Relaxed surfaces of Ag8Ru8O27 (Pm)

Miller indices refer to the conventional cell with roughly a = 7.5 Å, b = 7.2 Å, c = 10.2 Å, beta = 90.0°. A slab's termination, or an adsorbate's site, needn't be the most stable one. Unless it was free, the lattice is the bulk crystal's, which may come from another functional.

A (010) slab (16 Ag, 54 O and 16 Ru atoms, net moment 1.7 μB), relaxed in r2SCAN with the first 30 atoms held:
86
Lattice="7.2023 0 0 -0.1516 10.0508 0 0 0 27.1864" pbc="T T F"
O 2.997 1.128 12.144
O 3.115 3.818 12.104
O 3.799 6.23 12.109
O 4.06 8.926 12.116
Ru 1.749 2.517 12.512
Ag 1.661 7.538 12.501
Ru 5.245 7.532 12.514
Ag 5.411 2.435 12.554
O 0.421 1.222 12.898
O 0.548 3.95 12.86
O 6.419 6.115 12.901
O 6.645 8.789 12.883
Ag 3.595 0.004 14.285
O 5.493 0.774 14.285
O 2.415 2.521 14.285
O 5.416 3.915 14.285
Ag 3.485 5.014 14.285
Ru 7.096 5.009 14.285
O 1.567 6.092 14.285
O 4.566 7.597 14.285
O 1.572 9.236 14.285
Ru -0.135 10.012 14.285
O 0.421 1.222 15.673
O 0.548 3.95 15.71
O 6.419 6.115 15.67
O 6.645 8.789 15.688
Ag 5.411 2.435 16.017
Ru 1.749 2.517 16.059
Ag 1.661 7.538 16.07
Ru 5.245 7.532 16.057
O 5.716 0.208 6.382
O 1.09 5.514 6.365
O 1.285 9.642 6.413
Ag 3.457 9.831 7.121
Ag 3.578 5.035 7.194
Ru 0.013 0.079 7.267
O 2.462 3.033 7.258
O 4.813 7.104 7.25
O 5.786 4.003 7.441
Ru 0.006 5.007 7.563
O 0.259 1.625 8.213
O 6.671 8.992 8.635
O 6.9 6.35 8.791
Ru 2.002 2.546 8.904
Ru 5.258 7.559 8.93
Ag 5.492 2.41 9.044
O 1.002 4.333 8.958
O 2.797 0.89 9.152
O 3.912 8.817 9.242
O 3.939 6.092 9.376
O 3.547 3.477 9.505
Ag 1.789 7.233 9.489
O 5.236 0.972 10.671
O 1.176 2.455 10.659
O 5.887 7.579 10.736
Ag 7.175 0.006 10.816
Ru 3.912 4.855 10.819
Ru 3.395 10.033 10.752
O 1.713 9.042 10.852
O 5.547 4.221 10.978
Ag 0.388 5.31 10.957
O 3.042 1.085 16.34
O 3.75 6.167 16.422
O 3.23 3.629 16.702
O 4.128 8.86 16.678
Ag 0.248 5.462 17.623
O 5.333 1.026 17.743
Ag 0.039 0.071 17.785
Ru 3.587 0.101 17.837
O 1.774 9.168 17.765
O 1.024 2.397 17.891
Ru 3.743 5.044 17.937
O 6.017 7.246 17.893
O 5.433 4.525 17.955
O 1.9 4.75 18.704
O 3.722 6.568 19.037
O 2.94 1.305 19.163
Ag 5.715 2.549 19.325
Ag 1.649 7.518 19.278
Ru 2.06 2.94 19.362
O 3.755 3.643 19.539
Ru 5.342 7.827 19.508
O 4.097 9.116 19.48
O 6.838 8.871 19.617
O 1.118 2.842 20.734
O 5.563 6.887 20.891

A (010) slab (16 Ag, 54 O and 16 Ru atoms, net moment 3.5 μB), relaxed in r2SCAN with the first 36 atoms held:
86
Lattice="7.2023 0 0 -0.1516 10.0508 0 0 0 29.3528" pbc="T T F"
O 6.419 6.115 11.514
Ag 3.595 0.004 12.898
O 5.493 0.774 12.898
O 2.415 2.521 12.898
O 5.416 3.915 12.898
Ag 3.485 5.014 12.898
Ru 7.096 5.009 12.898
O 1.567 6.092 12.898
O 4.566 7.597 12.898
O 1.572 9.236 12.898
Ru -0.135 10.012 12.898
O 0.421 1.222 14.285
O 0.548 3.95 14.323
O 6.419 6.115 14.282
O 6.645 8.789 14.3
Ag 5.411 2.435 14.629
Ru 1.749 2.517 14.671
Ag 1.661 7.538 14.683
Ru 5.245 7.532 14.669
O 2.997 1.128 15.039
O 3.115 3.818 15.079
O 3.799 6.23 15.074
O 4.06 8.926 15.067
Ru 3.585 0.019 16.436
O 5.3 1.044 16.436
O 1.082 2.494 16.436
O 5.418 4.181 16.436
Ru 3.819 4.907 16.436
Ag 0.27 5.336 16.436
O 5.937 7.449 16.436
O 1.726 9.001 16.436
Ag 7.04 10.045 16.436
O 2.997 1.128 17.832
O 3.115 3.818 17.792
O 3.799 6.23 17.797
O 4.06 8.926 17.804
O 1.719 3.131 6.244
O 2.449 0.902 7.844
Ru 2.304 2.711 7.77
O 2.628 5.051 8.243
O 4.04 2.98 8.256
Ag 2.29 7.117 8.356
O 4.984 0.17 8.52
Ag 6.203 2.235 8.607
O 5.707 4.64 9.038
Ag 6.871 9.599 9.116
O 1.091 2.824 9.172
O 5.912 7.531 9.344
O 1.779 8.901 9.257
Ru 3.264 10.041 9.328
Ru 4 4.694 9.421
Ag 0.437 5.552 9.576
O 3.842 6.259 10.499
O 3.129 1.159 10.686
O 3.964 8.943 10.766
O 3.375 3.777 10.853
Ru 5.253 7.548 11.027
Ru 1.74 2.534 11.154
Ag 1.715 7.544 11.233
Ag 5.33 2.349 11.285
O 0.432 1.24 11.384
O 0.601 3.979 11.45
O 6.638 8.8 11.488
Ag 5.433 2.49 18.146
Ag 1.555 7.308 18.092
Ru 1.755 2.546 18.233
Ru 5.208 7.519 18.208
O 0.456 3.941 18.407
O 6.654 8.927 18.53
O 0.313 1.266 18.61
O 6.477 6.309 18.677
O 5.377 4.131 19.581
O 2.392 2.619 19.925
Ag 3.369 4.922 19.934
Ru -0.133 10.02 19.943
O 1.381 5.81 20.02
Ru 7.077 4.751 20.062
O 4.474 7.491 20.098
Ag 3.65 0.724 20.182
O 1.509 9.895 20.472
O 5.773 0.673 20.598
O 0.339 3.544 21.171
O 6.813 8.469 21.304
O 6.134 5.731 21.62
Ru 5.473 7.366 21.593
O 4.57 7.821 22.935

A (001) slab (16 Ag, 54 O and 16 Ru atoms, net moment 0.9 μB), relaxed in r2SCAN with the first 48 atoms held:
86
Lattice="7.0754 0 0 0 7.2023 0 0 0 34.5217" pbc="T T F"
O 3.538 1.718 12.175
O 2.153 6.571 12.197
O 4.922 6.571 12.197
O 1.362 3.951 12.312
O 5.714 3.951 12.312
O 0 6.088 13.531
Ag 1.753 1.812 13.62
Ag 5.323 1.812 13.62
Ru 1.767 5.397 13.615
Ru 5.309 5.397 13.615
O 3.538 4.718 13.679
O 2.135 6.796 14.871
O 4.94 6.796 14.871
O 1.368 4.211 15.009
O 5.707 4.211 15.009
O 0 1.878 15.084
O 3.538 1.724 15.319
Ru 3.538 0.016 16.094
Ag 3.538 3.595 16.137
Ag 0 7.192 16.128
Ru 0 3.585 16.153
O 3.538 5.493 16.907
O 0 5.3 17.177
O 1.397 2.997 17.261
O 5.679 2.997 17.261
O 2.15 0.421 17.355
O 4.925 0.421 17.355
O 0 1.082 18.627
Ru 1.764 1.749 18.65
Ru 5.311 1.749 18.65
Ag 1.807 5.411 18.568
Ag 5.269 5.411 18.568
O 3.538 2.415 18.654
O 1.356 3.115 19.951
O 5.719 3.115 19.951
O 3.538 5.416 20.048
O 2.113 0.548 20.083
O 4.963 0.548 20.083
O 0 5.418 20.314
Ru 0 3.819 21.04
Ag 3.538 3.485 21.147
Ru 3.538 7.096 21.142
Ag 0 0.27 21.469
O 3.538 1.567 22.226
O 2.153 6.419 22.248
O 4.922 6.419 22.248
O 1.362 3.799 22.363
O 5.714 3.799 22.363
O 2.273 0.419 6.806
O 1.45 3.12 7.717
O 4.998 7.142 7.72
Ru 1.939 1.452 8.08
O 3.735 2.257 8.209
O 0.144 1.04 8.395
Ru 5.37 1.472 8.601
Ag 5.411 5.239 8.59
Ag 2.499 4.663 8.681
O 5.785 3.243 9.524
O 2.304 0.621 9.713
O 0.434 5.036 10.051
O 3.667 5.563 10.195
O 5.152 0.774 10.255
Ag 0.158 7.029 10.945
Ru 6.997 3.632 11.048
Ru 3.558 0.042 11.118
O 0.476 1.98 11.146
Ag 3.507 3.641 11.217
Ag 1.685 1.621 23.453
Ag 5.39 1.621 23.453
Ru 1.775 5.198 23.633
Ru 5.3 5.198 23.633
O 3.538 4.512 23.667
O 0 5.838 23.71
O 0 1.717 24.774
O 2.167 6.627 24.989
O 4.909 6.627 24.989
O 1.536 3.863 25.09
O 5.539 3.863 25.09
Ag 3.538 2.757 25.527
Ag 0 7.15 25.982
Ru 0 3.575 26.068
Ru 3.538 6.621 26.187
O 3.538 1.028 26.875
O 0 5.177 26.851
O 3.538 5.275 27.212
O 0.001 2.386 27.274

A (100) slab (16 Ag, 54 O and 16 Ru atoms, net moment 3.3 μB), relaxed in r2SCAN with the first 37 atoms held:
86
Lattice="7.0754 0 0 0 10.052 0 0 0 28.823" pbc="T T F"
Ag 0 0.005 11.387
Ru 3.538 0.039 11.413
Ag 0 4.721 11.748
O 2.15 8.837 11.837
O 4.925 8.837 11.837
O 2.113 6.111 12.005
O 4.963 6.111 12.005
O 0 7.575 12.517
O 3.538 0.84 13.109
O 3.538 3.984 13.056
Ag 1.753 2.54 13.172
Ag 5.323 2.54 13.172
Ru 1.764 7.562 13.184
Ru 5.311 7.562 13.184
O 0 1.078 13.259
O 3.538 7.568 13.85
O 1.397 8.97 14.412
O 5.679 8.97 14.412
O 1.356 6.282 14.57
O 5.719 6.282 14.57
Ru 0 0.035 14.982
Ag 3.538 0.05 14.992
Ag 3.538 5.091 14.958
O 1.362 3.88 15.29
O 5.714 3.88 15.29
Ru 0 5.203 15.291
O 1.368 1.188 15.592
O 5.707 1.188 15.592
O 3.538 2.525 16.078
O 0 9.088 16.713
Ru 1.767 2.6 16.756
Ru 5.309 2.6 16.756
Ag 1.807 7.699 16.844
Ag 5.269 7.699 16.844
O 0 5.954 16.878
O 3.538 6.219 16.872
O 3.538 9.361 16.902
O 0.498 5.596 6.423
O 0.015 9.16 6.498
O 5.207 5.953 7.629
Ru 6.801 5.131 7.843
Ag 3.401 0.246 7.9
O 5.943 3.528 7.943
Ag 3.339 4.936 7.917
O 1.337 1.171 8.048
Ru 7.061 10.01 7.952
O 5.551 0.944 8.157
O 1.395 4.01 8.263
O 3.537 2.595 8.736
O 0.033 6.108 9.318
O 0.002 8.95 9.433
Ru 5.292 2.502 9.491
Ru 1.754 2.588 9.502
Ag 5.235 7.562 9.641
Ag 1.818 7.546 9.708
O 3.552 9.112 9.709
O 3.512 6.124 9.787
O 7.073 2.424 10.177
O 5.003 3.97 10.633
O 2.188 1.183 10.729
O 2.125 3.847 10.842
O 4.883 1.279 10.85
Ru 3.548 5.033 11.385
O 7.073 2.69 17.431
O 2.134 4.084 17.833
O 4.974 4.108 17.882
O 2.103 1.354 18.127
O 4.946 1.329 18.169
Ag 7.024 0.319 18.524
Ru 3.525 0.202 18.619
Ru 3.539 5.065 18.567
O 1.921 8.936 18.912
Ag 7.032 4.656 19.007
O 1.965 6.078 19.292
O 5.023 9 19.336
O 4.905 6.141 19.648
O 3.5 3.833 20.073
Ru 1.6 7.632 20.102
O 7.05 1.578 20.227
Ag 1.736 2.661 20.239
O 3.371 0.778 20.263
Ag 5.306 2.704 20.288
Ru 4.952 7.699 20.623
O 0.016 7.61 20.814
O 3.061 7.827 21.123
O 5.188 7.896 22.294
